Relaxed structures from a DFT study of these cases:
- bulk polar (Pca21) Hf0.5Zr0.5O2; ordered alloy, stress-free
- bulk hcp Ru; stress-free
- a shorted capacitor of polar (Pca21) Hf0.5Zr0.5O2 (111) between Ru(0001) electrodes; 6 cation planes thick, ordered alloy, hcp Ru strained to fit the film, abrupt single-domain model

They can include metastable forms, forms that only their symmetry keeps from distorting, and reference structures, such as a clean host or a free molecule. Many lattices were held, and may come from another functional. Learned potentials proposed many of the starting structures, and made any amorphous part.

A periodic stack of film and electrode (12 Hf, 47 O, 42 Ru and 12 Zr atoms), relaxed in r2SCAN+rVV10 with its third lattice vector free:
113
Lattice="-3.4862 6.227 0 -7.2698 0 0 1.6299 1.615 30.7248" pbc="T T T"
Hf -8.94 3.226 0.147
O -3.519 2.004 0.496
O -9.021 5.397 0.915
O -6.924 2.94 0.963
O -0.627 0.4 1.707
O -4.587 3.767 1.939
O -6.8 6.236 2.071
O -1.853 3.214 2.253
Hf -3.548 2.054 2.726
O -5.462 1.174 2.795
Zr -7.269 2.103 2.862
Zr -8.658 5.288 2.964
Hf -5.153 5.357 3.058
O -6.935 4.122 3.505
O -1.742 1.23 3.808
O -3.204 5.117 3.882
O -4.082 2.542 4.638
O -8.072 5.845 4.969
O -6.817 2.132 5.068
O -5.338 5.341 5.201
O -1.678 3.307 5.705
Hf -6.998 4.151 5.696
Zr -3.485 4.234 5.813
Zr -1.393 1.177 5.9
Hf -5.145 1.265 6.002
O -3.154 6.245 6.455
O -3.202 1.017 6.833
O -5.212 3.357 6.756
O -7.555 4.641 7.61
O -0.804 1.751 7.91
O -3.025 4.251 8.024
O -5.336 1.24 8.144
O -5.16 5.428 8.637
Zr -7 6.316 8.749
Hf -3.221 6.286 8.674
Zr -4.896 3.328 8.853
Hf -1.34 3.4 8.948
O -3.144 2.122 9.388
O -8.727 5.496 9.733
O -6.675 3.133 9.79
O -3.768 6.778 10.581
O -4.289 3.841 10.875
O -6.552 6.312 10.891
O -1.549 3.363 11.072
Hf -3.201 2.103 11.425
Zr -7.036 2.234 11.75
O -5.107 1.398 11.772
Zr -8.407 5.392 11.891
Hf -4.891 5.486 11.973
O -6.628 4.242 12.378
O -1.607 1.36 12.592
O -2.972 5.254 12.758
O -6.685 2.098 13.845
O -7.774 6.045 13.79
O -5.112 5.532 14.082
O -1.435 3.558 14.152
Hf -6.856 4.317 14.631
Zr -1.201 1.35 14.729
Zr -3.249 4.267 14.828
Hf -5.083 1.285 14.927
O -3.14 1.948 15.052
O -5.092 3.366 15.223
O -2.984 6.309 15.406
Ru -3.132 1.613 17.285
Ru -5.241 3.421 17.343
Ru -7.307 5.158 17.323
Ru -0.603 2.524 17.358
Ru -4.666 6.077 17.396
Ru -9.406 6.844 17.355
Ru -2.559 4.272 17.454
Ru -4.761 1.892 19.373
Ru -2.138 2.771 19.429
Ru -6.795 3.688 19.407
Ru -4.176 4.559 19.432
Ru -6.217 6.346 19.371
Ru -3.605 7.245 19.438
Ru -1.536 5.457 19.474
Ru -3.221 1.598 21.506
Ru -0.583 2.503 21.52
Ru -5.243 3.373 21.511
Ru -2.623 4.271 21.524
Ru -7.259 5.166 21.519
Ru -4.669 6.054 21.515
Ru -9.306 6.954 21.512
Ru -2.13 2.78 23.642
Ru -4.184 4.555 23.637
Ru -4.764 1.883 23.66
Ru -6.807 3.673 23.657
Ru -1.555 5.457 23.662
Ru -6.223 6.327 23.65
Ru -3.581 7.23 23.666
Ru -3.189 1.611 25.737
Ru -5.25 3.383 25.737
Ru -2.628 4.272 25.729
Ru -0.597 2.48 25.784
Ru -7.297 5.141 25.788
Ru -4.639 6.039 25.756
Ru -2.039 6.942 25.814
Ru -4.145 4.561 27.728
Ru -6.188 6.308 27.738
Ru -4.659 1.989 27.79
Ru -2.125 2.757 27.76
Ru -6.793 3.607 27.803
Ru -1.61 5.436 27.847
Ru -3.668 7.194 27.873
O -6.168 6.053 29.708
O -4.023 2.682 29.905
O 0.552 3.23 29.859
O -1.652 5.793 29.961
O -3.824 6.949 30.259
Zr -3.561 4.79 30.583
Zr -5.701 7.828 30.614
Hf -1.896 7.795 30.567
